Relaxed structures: F-43m BN(110) on Fm-3m RbH(100)

6 cells of BN(110) on 3 of RbH(100), with [1-1-2] along [011]; the film is strained by +1.1% and −4.7% in the plane and +0.8% along its normal. The learned potential PET-MAD placed the film on the substrate, for up to three pairs of terminations. DFT then relaxed up to 6 Å on each side of the interface, with the rest of the substrate held and the rest of the film rigid, and the same atoms of each slab alone.

The interface (B66H21N66Rb21), relaxed in r2SCAN+rVV10:
174
Lattice="4.2148 0 0 0 12.6445 0 0 0 48" pbc="T T F"
H 2.102 2.103 7.047
Rb 4.214 4.213 6.973
H 2.102 6.318 7.047
Rb 4.214 8.428 6.973
H 2.102 10.533 7.047
Rb 4.214 12.643 6.973
H 4.213 0.002 9.938
H 4.213 4.217 9.938
H 4.213 8.431 9.938
Rb 2.117 2.116 9.953
Rb 2.117 6.33 9.953
Rb 2.117 10.545 9.953
Rb 0 0 12.933
H 2.107 2.107 12.933
Rb 0 4.215 12.933
H 2.107 6.322 12.933
Rb 0 8.43 12.933
H 2.107 10.537 12.933
H 0 0 15.913
Rb 2.107 2.107 15.913
H 0 4.215 15.913
Rb 2.107 6.322 15.913
H 0 8.43 15.913
Rb 2.107 10.537 15.913
Rb 0 0 18.894
H 2.107 2.107 18.894
Rb 0 4.215 18.894
H 2.107 6.322 18.894
Rb 0 8.43 18.894
H 2.107 10.537 18.894
Rb 2.116 2.12 21.914
H 0.003 4.22 21.889
Rb 2.106 6.32 21.871
H 0.007 8.459 21.913
Rb 2.123 10.56 21.918
H 0.016 0.001 21.964
H 2.123 6.303 24.786
H 2.064 2.167 24.874
Rb 4.176 4.234 24.906
Rb 4.205 8.428 24.867
Rb 0.092 0.017 24.991
H 2.162 10.56 24.964
N 0.917 4.852 28.049
N 2.326 0.632 28.054
N 3.737 2.746 28.055
N 2.326 6.971 28.064
N 3.741 9.066 28.057
N 0.912 11.185 28.063
B 3.567 1.317 28.283
B 0.773 3.415 28.272
B 2.162 5.536 28.264
B 3.572 7.637 28.29
B 0.767 9.751 28.277
B 2.17 11.843 28.268
N 0.206 0.678 29.349
B 1.607 1.215 29.319
N 1.617 2.78 29.343
B 3.015 3.329 29.314
N 3.012 4.894 29.339
B 0.2 5.431 29.319
N 0.21 6.996 29.348
B 1.61 7.543 29.324
N 1.613 9.11 29.348
B 3.014 9.649 29.318
N 3.018 11.212 29.346
B 0.202 11.756 29.323
N 2.304 0.688 30.653
B 3.713 1.224 30.667
N 3.708 2.8 30.651
B 0.906 3.324 30.663
N 0.898 4.9 30.652
B 2.307 5.434 30.664
N 2.306 7.01 30.658
B 3.715 7.541 30.667
N 3.712 9.118 30.652
B 0.906 9.653 30.667
N 0.899 11.227 30.657
B 2.309 11.756 30.663
N 0.199 0.683 31.935
B 1.613 1.215 31.935
N 1.604 2.791 31.935
B 3.018 3.322 31.935
N 3.009 4.898 31.935
B 0.208 5.43 31.935
N 0.199 7.005 31.935
B 1.613 7.537 31.935
N 1.604 9.113 31.935
B 3.018 9.645 31.935
N 3.009 11.22 31.935
B 0.208 11.752 31.935
N 2.306 0.683 33.221
B 3.72 1.215 33.221
N 3.711 2.791 33.221
B 0.91 3.322 33.221
N 0.901 4.898 33.221
B 2.315 5.43 33.221
N 2.306 7.005 33.221
B 3.72 7.537 33.221
N 3.711 9.113 33.221
B 0.91 9.645 33.221
N 0.901 11.22 33.221
B 2.315 11.752 33.221
N 0.199 0.683 34.507
B 1.613 1.215 34.507
N 1.604 2.791 34.507
B 3.018 3.322 34.507
N 3.009 4.898 34.507
B 0.208 5.43 34.507
N 0.199 7.005 34.507
B 1.613 7.537 34.507
N 1.604 9.113 34.507
B 3.018 9.645 34.507
N 3.009 11.22 34.507
B 0.208 11.752 34.507
N 2.306 0.683 35.794
B 3.72 1.215 35.794
N 3.711 2.791 35.794
B 0.91 3.322 35.794
N 0.901 4.898 35.794
B 2.315 5.43 35.794
N 2.306 7.005 35.794
B 3.72 7.537 35.794
N 3.711 9.113 35.794
B 0.91 9.645 35.794
N 0.901 11.22 35.794
B 2.315 11.752 35.794
N 0.199 0.683 37.08
B 1.613 1.215 37.08
N 1.604 2.791 37.08
B 3.018 3.322 37.08
N 3.009 4.898 37.08
B 0.208 5.43 37.08
N 0.199 7.005 37.08
B 1.613 7.537 37.08
N 1.604 9.113 37.08
B 3.018 9.645 37.08
N 3.009 11.22 37.08
B 0.208 11.752 37.08
B 3.718 1.217 38.342
B 0.908 3.324 38.342
B 2.313 5.431 38.342
B 3.718 7.539 38.342
B 0.908 9.646 38.342
B 2.313 11.754 38.342
N 2.305 0.684 38.361
N 3.71 2.792 38.361
N 0.9 4.899 38.361
N 2.305 7.006 38.361
N 3.71 9.114 38.361
N 0.9 11.221 38.361
N 0.208 0.673 39.665
B 1.609 1.216 39.686
N 1.613 2.78 39.665
B 3.014 3.323 39.686
N 3.018 4.887 39.665
B 0.204 5.431 39.686
N 0.208 6.995 39.665
B 1.609 7.538 39.686
N 1.613 9.102 39.665
B 3.014 9.646 39.686
N 3.018 11.21 39.665
B 0.204 11.753 39.686
B 3.564 1.325 40.722
B 0.754 3.432 40.722
B 2.159 5.54 40.722
B 3.564 7.647 40.722
B 0.754 9.754 40.722
B 2.159 11.862 40.722
N 2.327 0.643 40.953
N 3.732 2.751 40.953
N 0.922 4.858 40.953
N 2.327 6.965 40.953
N 3.732 9.073 40.953
N 0.922 11.18 40.953
